Relaxed structures: amorphous Ta50Bi42Ti8 oxide

A learned potential made each cell by melting and quenching, and DFT then relaxed it at 0 K.

A cell of the glass, with its volume free (Bi14O67Ta16Ti3), relaxed in r2SCAN+rVV10:
100
Lattice="11.3173 0 0 0 11.3173 0 0 0 11.3173" pbc="T T T"
O 3.783 4.649 0.242
Bi 0.152 2.805 0.414
O 0.796 5.029 0.4
O 0.471 0.304 0.492
O 3.234 0.71 0.533
Ta 3.471 2.623 0.534
O 7.693 6.245 0.807
O 7.093 2.55 0.985
O 1.405 9.256 1.043
Bi 10.382 6.116 1.344
O 9.597 8.381 1.287
Ta 7.679 7.978 1.469
O 9.379 1.373 1.575
O 1.814 2.803 1.844
Bi 10.235 10.58 1.761
O 10.284 3.768 2.037
O 4.443 3.091 2.194
O 5.864 8.052 2.266
O 5.705 0.713 2.604
O 0.732 6.77 2.556
O 7.966 10.029 2.596
Ta 6.221 2.672 2.721
Ta 1.769 8.362 2.678
O 3.406 9.449 3.038
Ti 9.602 2.485 3.12
O 6.781 4.472 3.096
O 8.167 6.981 3.296
O 3.18 6.992 3.399
Bi 2.308 4.238 3.471
O 7.825 1.713 3.565
Ta 4.669 8.158 3.686
Ta 6.884 11.066 3.664
O 10.839 1.441 3.891
O 0.686 9.276 3.868
Bi 1.415 0.477 4.434
O 8.925 3.962 4.388
Ta 7.473 5.717 4.424
O 0.405 4.308 4.488
O 5.733 9.78 4.453
O 2.536 2.33 4.57
O 5.682 2.607 4.695
O 5.801 6.662 4.663
O 3.977 0.376 5.372
O 7.433 0.183 5.477
O 9.098 6.146 5.573
Ta 10.329 4.627 5.665
O 4.027 8.452 5.678
O 3.554 4.171 5.84
Ta 4.141 2.293 5.862
Bi 10.795 8.088 5.854
O 9.237 9.598 5.997
Bi 7.532 2.42 6.063
Ti 4.541 10.162 6.234
O 6.933 4.757 6.323
O 0.956 0.617 6.537
Bi 4.398 6.58 6.744
O 1.157 9.088 6.744
O 10.025 3.141 6.752
O 0.145 5.722 6.826
Ta 8.068 10.489 7.103
O 5.694 1.943 7.175
O 6.101 10.2 7.247
Bi 1.893 3.796 7.438
O 6.396 7.168 7.356
O 3.266 2.098 7.57
O 3.33 10.414 7.581
O 8.593 0.907 7.676
Ta 1.382 10.566 7.847
O 10.412 7.828 8.01
Ta 7.244 5.522 8.089
O 9.076 5.386 8.304
Bi 10.466 1.686 8.403
O 10.712 10.765 8.394
O 3.914 7.755 8.517
O 8.117 9.346 8.65
O 3.149 4.874 8.703
Ta 10.869 6.081 8.825
Bi 4.861 1.032 9.037
O 6.664 4.061 9.079
O 0.391 4.361 9.19
O 1.357 6.723 9.313
O 1.887 0.453 9.421
Bi 6.053 8.648 9.396
O 1.217 9.379 9.609
O 6.438 6.492 9.709
Ti 2.705 8.098 9.805
Bi 10.023 9.141 9.804
O 6.81 0.602 10.063
O 9.186 2.301 10.112
Ta 2.244 5.206 10.436
O 10.194 6.687 10.465
O 4.855 2.519 10.553
O 2.133 3.084 10.552
O 3.57 9.579 10.597
Bi 6.13 4.845 11.111
O 3.004 6.893 11.115
Ta 2.045 10.757 11.051
Ta 8.133 1.237 11.19
O 9.113 10.891 11.207
O 7.131 8.853 11.258

A cell of the glass, with its volume free (Bi13O66Ta17Ti2), relaxed in r2SCAN+rVV10:
98
Lattice="11.0772 0 0 0 11.0772 0 0 0 11.0772" pbc="T T T"
O 4.651 8.435 0.022
Ta 6.359 7.364 0.053
O 1.589 3.343 0.167
Ta 3.958 10.119 0.247
Ta 9.021 5.182 0.309
O 8.457 1.307 0.929
O 10.775 5.714 0.863
O 8.242 6.86 0.942
O 9.172 9.67 0.894
O 2.344 6.751 1.172
O 5.476 0.032 1.253
O 6.806 8.795 1.296
Ta 7.329 10.794 1.258
O 10.703 2.092 1.505
O 5.424 6.27 1.475
O 8.609 4.02 1.634
Ta 3.765 5.452 1.627
Ti 1.029 3.216 1.946
O 0.191 8.351 1.86
Bi 0.936 10.571 1.939
O 3.078 10.515 2
O 4.099 3.726 2.199
Ti 0.639 6.608 2.304
Bi 8.957 8.191 2.48
Bi 4.132 1.635 2.635
Ta 8.968 2.29 2.627
O 1.708 4.954 2.724
O 1.885 1.857 2.78
O 7.063 1.721 2.938
O 7.902 10.168 3.09
O 10.227 6.101 3.338
O 10.663 3.439 3.397
O 3.947 6.085 3.643
O 9.61 0.838 3.669
O 1.427 7.366 4.069
O 0.914 10.344 4.06
O 8.306 3.411 4.231
Bi 6.139 6.098 4.478
O 4.764 1.762 4.689
Ta 9.905 4.729 4.72
Ta 2.361 5.573 4.65
O 5.716 4.122 4.841
Ta 6.654 2.421 4.853
O 2.572 3.725 4.878
Ta 8.461 10.483 4.91
Bi 0.436 1.671 5.052
O 9.903 8.986 5.05
O 6.935 0.436 5.276
O 8.466 5.787 5.399
Ta 1.063 8.916 5.366
O 0.521 5.357 5.496
O 7.433 9.038 5.694
O 2.827 9.2 5.779
Bi 4.974 9.931 5.896
O 10.249 3.275 6.004
O 9.55 0.532 6.121
O 2.875 6.185 6.35
O 5.405 6.698 6.327
O 2.236 1.351 6.352
Bi 3.705 2.888 6.505
O 7.011 2.512 6.677
O 0.347 7.623 6.694
Bi 9.059 7.688 6.711
O 0.558 10.2 6.912
O 4.605 0.511 7.198
Ta 0.95 5.861 7.568
Bi 8.738 3.616 7.707
O 1.741 4.081 7.675
O 4.7 8.843 7.744
O 10.22 5.605 7.777
Ta 4.237 7.034 7.797
Ta 10.259 0.065 7.859
O 6.905 4.928 7.983
O 8.985 9.607 8.072
Bi 2.55 0.287 8.254
O 0.429 1.382 8.423
O 4.067 4.802 8.373
O 2.388 7.319 8.428
O 8.842 1.441 8.606
Bi 6.34 0.805 8.748
O 3.037 2.285 9.038
Ta 5.787 4.622 9.364
O 5.255 6.696 9.422
O 6.008 2.764 9.585
Ta 2.502 4.002 9.591
O 1.212 5.51 9.57
O 7.458 8.076 9.751
O 10.384 10.635 9.844
O 4.486 0.11 9.889
O 9.362 3.973 9.972
O 10.181 7.758 9.96
Ta 9.019 9.196 10.041
Bi 10.179 1.834 10.378
Bi 1.339 7.672 10.409
O 7.429 10.624 10.412
O 7.026 5.382 10.682
O 2.164 9.892 10.717
O 3.873 4.753 10.832

A cell of the glass, with its volume free (Bi14O67Ta16Ti3), relaxed in r2SCAN+rVV10:
100
Lattice="11.387 0 0 0 11.387 0 0 0 11.387" pbc="T T T"
Bi 6.533 5.02 0.226
O 10.616 6.584 0.299
O 8.815 4.954 0.45
Ta 10.183 11.029 0.538
Bi 7.728 8.446 0.566
O 6.53 1.632 0.669
O 1.24 8.652 0.692
O 0.658 11.211 0.682
O 5.82 6.969 0.806
O 2.009 4.297 0.858
O 8.161 10.653 1.01
O 9.605 1.185 1.625
O 3.956 1.536 1.569
O 10.813 3.589 1.624
O 3.266 10.203 1.635
O 2.944 6.619 1.676
Ta 10.003 5.762 1.923
Ta 7.547 0.787 1.975
Ta 1.324 9.872 2.206
O 6.472 4.725 2.302
Ti 1.977 5.292 2.388
O 9.021 7.209 2.445
Bi 4.657 8.066 2.444
O 10.782 10.052 2.578
O 5.858 0.154 2.804
O 8.012 2.49 2.811
Ta 3.84 0.262 2.866
O 0.278 5.931 2.946
O 1.829 0.197 3.131
Ta 9.975 2.789 3.114
O 6.634 8.812 3.19
O 9.084 4.661 3.273
O 1.776 8.897 3.764
O 8.092 11.284 3.766
Ta 7.115 3.969 3.865
O 2.796 4.757 3.884
O 10.542 1.208 4.079
O 4.476 6.813 4.139
O 11.326 3.63 4.228
O 4.447 10.002 4.188
O 5.736 2.858 4.28
Ta 6.523 10.351 4.493
O 3.556 1.157 4.611
Bi 10.136 10.584 4.567
Bi 8.161 7.355 4.726
Bi 1.317 1.651 4.959
Ti 11.303 5.367 5.12
O 6.879 5.452 5.086
O 8.572 3.162 5.186
Ti 3.395 5.964 5.249
O 10.212 6.762 5.191
O 7.682 9.383 5.582
Bi 2.73 9.694 5.627
O 0.676 11.069 5.772
O 5.993 0.214 5.867
O 1.491 5.878 5.871
Bi 4.871 2.058 6.084
O 4.579 5.045 6.326
O 3.454 7.707 6.348
O 10.621 4.398 6.652
O 2.424 2.621 6.76
Ta 9.043 3.387 7.036
Ta 6.316 5.426 7.035
O 7.676 6.849 7.007
O 6.984 3.708 7.237
O 9.545 1.739 7.549
O 5.771 8.854 7.841
O 3.939 0.68 7.923
Ta 4.091 7.886 8.235
O 8.862 9.225 8.195
O 3.098 9.505 8.217
Bi 10.557 10.959 8.29
Bi 1.146 5.389 8.352
Ta 2.477 1.838 8.489
O 3.166 6.197 8.496
O 0.968 0.848 8.637
O 5.707 6.406 8.571
Ta 7.471 8.154 8.626
O 8.808 4.515 8.705
Bi 5.896 11.313 8.764
O 10.565 6.91 9.166
O 2.048 3.598 9.312
O 0.442 9.449 9.385
O 5.727 2.004 9.472
O 11.076 4.337 10.135
Ta 9.58 5.516 10.076
O 8.063 6.905 10.077
O 6.934 9.266 10.113
O 9.952 0.321 10.22
O 3.908 8.158 10.225
O 1.447 6.666 10.278
O 2.993 1.548 10.416
Bi 2.902 10.163 10.4
Ta 0.093 8.047 10.581
O 4.849 11.104 10.604
Bi 3.395 6.061 10.918
Ta 4.794 1.936 11.115
Bi 0.829 2.887 11.223
O 4.665 3.764 11.377
O 9.984 9.127 11.381

A cell of the glass, with its volume free (Bi14O67Ta16Ti3), relaxed in r2SCAN+rVV10:
100
Lattice="11.4189 0 0 0 11.4189 0 0 0 11.4189" pbc="T T T"
O 5.441 6.741 0.089
Ta 1.73 3.131 0.317
O 2.372 5.031 0.319
Bi 2.651 10.352 0.294
O 0.709 1.457 0.666
Ta 11.228 8.368 0.811
O 6.5 8.98 0.833
Bi 6.716 3.971 0.859
O 3.371 2.372 1.238
Bi 9.809 2.625 1.234
O 0.441 10.228 1.237
O 9.424 0.124 1.256
O 8.702 4.671 1.631
O 7.504 2.168 1.735
O 3.347 6.973 1.679
Ta 5.146 7.883 1.724
O 0.44 6.902 1.966
Ta 1.912 5.769 2.116
O 1.358 3.853 2.2
O 9.958 8.793 2.227
O 4.342 9.375 2.739
Ti 9.056 10.357 2.729
O 5.59 0.746 2.802
Ta 4.076 1.83 2.874
O 5.527 3.284 3.03
O 5.872 6.955 3.098
O 2.928 0.343 3.153
Ti 9.025 4.896 3.44
O 7.631 9.577 3.403
Ta 7.032 1.931 3.684
O 10.631 2.261 3.737
O 1.661 9.388 3.656
O 8.496 0.7 3.817
O 10.77 4.983 3.858
O 2.364 5.543 3.921
O 8.39 6.426 3.955
Ta 3.254 10.059 4.128
O 8.042 3.483 4.177
O 10.358 10.499 4.186
Bi 0.87 3.577 4.528
Bi 11.207 8.489 4.624
O 3.619 2.595 4.664
Bi 7.192 7.976 4.82
Ta 10.31 0.865 4.918
Bi 4.321 4.888 4.986
O 6.191 1.422 5.349
O 3.647 8.651 5.444
O 3.714 0.026 5.644
O 0.613 1.007 5.624
O 9.238 8.135 5.775
Ta 4.498 1.664 6.269
O 0.679 9.602 6.279
O 2.75 4.568 6.444
Bi 9.509 6.02 6.39
O 9.394 1.25 6.546
O 0.075 4.315 6.463
O 0.501 6.96 6.514
O 7.37 5.91 6.591
O 4.814 6.432 6.596
O 5.223 3.597 6.659
O 5.862 9.156 6.967
Ta 4.265 8.245 7.229
Ta 1.348 5.412 7.341
Bi 1.512 0.281 7.522
Ti 1.287 8.451 7.567
Bi 7.157 10.89 7.553
O 3.072 1.893 7.67
O 5.344 1.015 7.936
Bi 5.992 5.222 7.909
O 2.577 6.965 7.93
O 2.915 9.41 7.984
O 0.09 1.667 8.279
O 9.434 3.747 8.314
O 8.975 9.825 8.316
Ta 9.675 1.939 8.365
O 9.67 6.742 8.405
O 7.882 1.217 8.748
O 0.112 8.642 8.844
O 5.088 7.6 9.019
O 0.739 5.18 9.108
Ta 9.644 8.459 9.347
Ta 4.191 1.699 9.444
O 6.456 10.251 9.559
Bi 10.192 5.123 10.008
O 7.861 7.86 10.007
O 2.721 2.787 10.134
O 1.11 11.019 10.125
O 3.828 0.122 10.174
O 9.883 1.126 10.262
Ta 6.18 8.576 10.39
O 5.65 2.365 10.474
Bi 3.26 6.958 10.564
Bi 7.485 0.982 10.858
O 10.153 9.641 10.889
O 8.288 3.068 10.97
O 10.411 7.207 10.963
O 4.176 8.877 11.163
O 11.338 3.725 11.306
Ta 11.102 11.392 11.283
O 1.594 8.379 11.374

A cell of the glass, with its volume free (Bi14O65Ta16Ti2), relaxed in r2SCAN+rVV10:
97
Lattice="11.25 0 0 0 11.25 0 0 0 11.25" pbc="T T T"
O 4.29 5.864 0.118
O 10.684 8.447 0.495
O 7.981 7.344 0.585
Ta 8.928 8.897 0.797
O 1.689 10.269 0.767
O 7.559 10.39 0.806
O 1.89 7.496 0.936
Ta 2.962 0.514 1.09
O 4.206 2.077 1.171
Bi 8.174 2.593 1.181
Bi 2.345 5.32 1.335
O 6.233 3.733 1.443
Bi 5.735 6.581 1.607
O 9.526 4.385 1.683
O 5.069 8.546 1.709
O 1.644 1.686 1.861
O 3.845 10.87 2.43
O 3.718 6.401 2.746
Bi 3.173 8.631 2.672
O 8.852 9.146 2.671
Ta 5.072 2.829 2.795
O 8.792 0.722 2.906
O 3.199 3.826 2.853
O 0.819 4.349 2.99
Bi 7.023 10.588 3.025
O 6.22 1.483 3.269
Ta 10.23 4.475 3.527
O 9.894 6.312 3.508
Ta 1.721 2.494 3.604
O 10.943 2.374 3.883
O 5.665 4.348 3.853
O 8.638 3.372 4.014
O 3.686 1.958 4.077
O 0.32 9.143 4.073
O 1.665 0.527 4.436
O 7.051 8.427 4.46
Ta 9.25 1.487 4.572
Bi 9.381 8.11 4.585
O 4.144 8.482 4.716
Bi 3.802 5.269 4.79
O 7.915 11.113 5.051
Bi 3.832 0.071 5.164
O 1.863 3.435 5.344
Ta 0.653 10.363 5.361
O 10.478 0.367 5.501
O 10.601 4.521 5.519
O 5.654 6.268 5.548
Bi 7.012 4.493 5.692
Ta 5.709 8.196 5.7
O 8.584 6.425 5.961
O 1.882 6.074 6.152
O 8.354 1.896 6.31
O 4.938 3.847 6.258
O 5.582 1.323 6.42
O 2.168 9.758 6.391
O 5.778 10.049 6.434
Ta 0.872 4.511 6.587
O 10.809 9.197 6.727
Ta 7.116 0.255 6.751
O 2.991 1.095 6.866
Ta 4.045 2.576 7.327
O 6.591 7.782 7.434
Ti 9.339 6.008 7.532
Bi 1.747 7.813 7.598
O 8.195 9.883 7.644
O 2.633 3.844 7.806
O 11.183 5.941 7.807
O 3.98 7.584 7.75
O 8.518 4.483 7.866
O 0.273 3.422 8.187
O 10.494 0.321 8.401
Ta 10.098 9.84 8.398
O 7.482 1.017 8.553
Bi 9.304 2.454 8.677
O 5.003 5.045 8.824
O 8.847 7.288 8.84
O 4.78 2.03 8.901
Bi 3.965 10.316 8.931
Ta 7.267 8.417 8.981
O 2.332 6.025 9.435
Ta 4.3 6.581 9.396
O 0.276 9.027 9.386
Ta 1.549 4.275 9.495
O 6.163 10.08 9.474
O 2.901 8.701 9.907
O 5.933 7.49 9.999
O 8.751 9.601 10.047
Ta 7.445 0.189 10.374
O 8.432 3.743 10.521
O 3.592 0.247 10.588
O 2.704 3.373 10.584
O 9.053 1.109 10.703
Bi 5.038 3.289 10.67
O 0.199 4.569 10.761
Bi 9.523 5.488 11.074
Ti 1.284 8.791 11.079
O 6.42 1.485 11.159
